Relaxed structures: F-43m CuI(110) on Pnma ScAlO3(100)

3 cells of CuI(110) on 2 of ScAlO3(100), with [1-1-2] along [010]; the film is strained by −2.0% and −5.0% in the plane and +3.5% along its normal. The learned potential PET-MAD placed the film on the substrate, for up to three pairs of terminations. DFT then relaxed up to 6 Å on each side of the interface, with the rest of the substrate held and the rest of the film rigid, and the same atoms of each slab alone.

The interface (28 Al, 27 Cu, 27 I, 84 O and 28 Sc atoms), relaxed in r2SCAN+rVV10:
194
Lattice="0 7.1831 0 -9.8511 0 0 0 0 51.2" pbc="T T F"
O -6.587 0.16 6.762
O -1.662 0.16 6.762
O -6.588 3.433 6.762
O -1.662 3.433 6.762
O -9.313 1.796 7.294
O -4.387 1.796 7.294
Sc -7.237 5.389 7.362
Sc -2.312 5.389 7.362
Al -5.029 0.117 7.713
Al -0.103 0.117 7.713
Al -5.029 3.475 7.713
Al -0.103 3.475 7.713
O -5.275 5.387 7.686
O -0.35 5.387 7.686
Sc -7.366 1.797 7.764
Sc -2.44 1.797 7.764
O -8.371 4.022 8.598
O -3.446 4.022 8.598
O -8.371 6.753 8.599
O -3.446 6.753 8.599
O -5.847 0.423 9.282
O -0.922 0.423 9.282
O -5.848 3.168 9.28
O -0.923 3.168 9.28
Sc -9.699 5.387 9.849
Sc -4.773 5.387 9.849
O -7.997 1.795 9.947
O -3.072 1.795 9.947
Al -7.401 0.029 10.201
Al -2.476 0.029 10.201
Al -7.402 3.563 10.202
Al -2.476 3.563 10.202
O -6.807 5.386 10.376
O -1.881 5.386 10.376
Sc -5.026 1.796 10.61
Sc -0.1 1.796 10.61
O -8.893 4.037 11.244
O -3.967 4.037 11.244
O -8.892 6.739 11.245
O -3.966 6.739 11.245
O -6.447 0.435 11.81
O -1.522 0.435 11.81
O -6.447 3.157 11.81
O -1.522 3.157 11.81
Sc -7.492 5.387 12.463
Sc -2.567 5.387 12.463
O -9.266 1.796 12.603
O -4.34 1.796 12.603
Al -4.926 0 12.828
Al 0 0 12.828
Al -4.926 3.592 12.828
Al 0 3.592 12.828
O -5.511 5.387 13.053
O -0.585 5.387 13.053
Sc -7.285 1.796 13.193
Sc -2.359 1.796 13.193
O -8.329 4.026 13.846
O -3.404 4.026 13.846
O -8.329 6.748 13.846
O -3.404 6.748 13.846
O -5.867 0.435 14.422
O -0.941 0.435 14.422
O -5.867 3.157 14.422
O -0.941 3.157 14.422
Sc -9.747 5.387 15.075
Sc -4.822 5.387 15.075
O -7.973 1.796 15.215
O -3.048 1.796 15.215
Al -7.388 0 15.44
Al -2.463 0 15.44
Al -7.388 3.592 15.44
Al -2.463 3.592 15.44
O -6.803 5.387 15.665
O -1.878 5.387 15.665
Sc -5.029 1.796 15.805
Sc -0.104 1.796 15.805
O -8.91 4.026 16.458
O -3.984 4.026 16.458
O -8.91 6.748 16.458
O -3.984 6.748 16.458
O -6.447 0.435 17.034
O -1.522 0.435 17.034
O -6.447 3.157 17.034
O -1.522 3.157 17.034
Sc -7.492 5.387 17.686
Sc -2.567 5.387 17.686
O -9.266 1.796 17.827
O -4.34 1.796 17.827
Al -4.926 0 18.052
Al 0 0 18.052
Al -4.926 3.592 18.052
Al 0 3.592 18.052
O -5.511 5.387 18.276
O -0.585 5.387 18.276
Sc -7.285 1.796 18.416
Sc -2.359 1.796 18.416
O -8.329 4.026 19.07
O -3.404 4.026 19.07
O -8.329 6.748 19.07
O -3.404 6.748 19.07
O -5.875 0.438 19.646
O -5.889 3.139 19.633
O -0.952 0.439 19.65
O -0.948 3.154 19.65
Sc -9.761 5.383 20.267
Sc -4.822 5.4 20.27
O -7.982 1.795 20.495
O -3.037 1.792 20.469
Al -7.382 3.604 20.67
Al -2.459 3.615 20.678
Al -7.383 7.167 20.67
Al -2.455 7.163 20.701
O -6.79 5.385 20.916
O -1.858 5.386 20.933
Sc -5.038 1.801 21.031
Sc -0.152 1.793 21.052
O -8.926 4.021 21.624
O -4.027 4.007 21.572
O -8.942 6.762 21.6
O -3.989 6.735 21.651
O -6.421 0.421 22.288
O -1.526 0.437 22.317
O -6.423 3.159 22.289
O -1.51 3.169 22.301
Sc -7.419 5.38 23.005
O -4.476 1.793 23.084
Sc -2.524 5.37 23.081
O -9.489 1.791 23.178
Al -9.787 3.697 23.186
Al -4.854 3.708 23.153
Al -9.819 7.058 23.151
Al -4.847 7.099 23.213
Sc -7.5 1.764 23.543
O -5.503 5.397 23.559
O -0.579 5.376 23.578
Sc -2.569 1.892 23.677
O -8.216 3.775 24.104
O -3.338 3.823 24.09
O -8.271 6.953 24.075
O -3.309 6.977 24.225
Cu -7.532 3.325 25.866
Cu -7.87 6.837 25.959
I -5.951 1.366 26.055
Cu -2.766 7.178 26.07
I -1.597 2.287 26.457
I -8.666 4.999 27.341
I -2.461 6.1 28.423
Cu -2.744 3.44 28.611
I -5.311 3.696 28.842
I -8.69 1.367 28.894
Cu -0.164 6.447 29.415
Cu -6.662 2.074 30.285
Cu -2.637 0.061 30.843
I -2.035 2.579 30.987
Cu -6.142 4.735 30.985
I -5.284 0.076 31.145
Cu -9.23 2.548 31.053
I -8.705 5.043 31.121
Cu -6.107 1.328 33.252
I -8.659 1.389 33.25
Cu -2.824 3.723 33.252
I -5.375 3.784 33.25
Cu -9.391 6.117 33.252
I -2.091 6.178 33.25
Cu -2.824 0.131 35.443
I -5.375 0.192 35.441
Cu -9.391 2.526 35.443
I -2.091 2.586 35.441
Cu -6.107 4.92 35.443
I -8.659 4.981 35.441
Cu -6.107 1.328 37.633
I -8.659 1.389 37.632
Cu -2.824 3.723 37.633
I -5.375 3.784 37.632
Cu -9.391 6.117 37.633
I -2.091 6.178 37.632
I -5.36 0.17 39.803
I -2.076 2.565 39.803
I -8.644 4.959 39.803
Cu -2.794 0.094 39.859
Cu -9.361 2.488 39.859
Cu -6.078 4.883 39.859
I -8.593 1.304 41.968
I -5.309 3.698 41.968
I -2.025 6.093 41.968
Cu -5.922 1.091 42.163
Cu -2.638 3.485 42.163
Cu -9.206 5.88 42.163
Cu -3.356 0.742 43.152
Cu -0.073 3.136 43.152
Cu -6.64 5.531 43.152
I -5.439 0.161 44.468
I -2.155 2.556 44.468
I -8.722 4.95 44.468

The strained slab of F-43m CuI(110) alone (27 Cu and 27 I atoms), relaxed in r2SCAN+rVV10:
54
Lattice="0 7.1831 0 -9.8511 0 0 0 0 32" pbc="T T F"
I -5.5 0.18 6.973
I -2.216 2.574 6.973
I -8.784 4.969 6.973
Cu -3.403 0.744 8.271
Cu -0.12 3.138 8.271
Cu -6.687 5.532 8.272
Cu -5.974 1.112 9.28
Cu -2.69 3.506 9.28
Cu -9.257 5.901 9.28
I -8.644 1.322 9.473
I -5.36 3.717 9.473
I -2.076 6.111 9.473
Cu -2.841 0.108 11.588
I -5.409 0.185 11.636
Cu -9.408 2.502 11.588
I -2.126 2.579 11.637
Cu -6.124 4.897 11.588
I -8.693 4.974 11.637
Cu -6.155 1.336 13.812
I -8.706 1.397 13.81
Cu -2.871 3.731 13.812
I -5.423 3.792 13.81
Cu -9.438 6.125 13.812
I -2.139 6.186 13.81
Cu -2.871 0.139 16.002
I -5.423 0.2 16
Cu -9.438 2.534 16.002
I -2.139 2.594 16
Cu -6.155 4.928 16.002
I -8.706 4.989 16
Cu -6.155 1.336 18.193
I -8.706 1.397 18.191
Cu -2.871 3.731 18.193
I -5.423 3.792 18.191
Cu -9.438 6.125 18.193
I -2.139 6.186 18.191
Cu -2.841 0.102 20.419
I -5.408 0.178 20.363
Cu -9.409 2.496 20.419
I -2.124 2.573 20.363
Cu -6.125 4.891 20.419
I -8.691 4.967 20.363
I -8.64 1.312 22.528
I -5.356 3.706 22.528
I -2.073 6.101 22.528
Cu -5.969 1.099 22.722
Cu -2.686 3.493 22.722
Cu -9.253 5.888 22.722
Cu -3.404 0.75 23.711
Cu -0.12 3.144 23.711
Cu -6.687 5.539 23.711
I -5.486 0.169 25.027
I -2.203 2.564 25.027
I -8.77 4.958 25.027
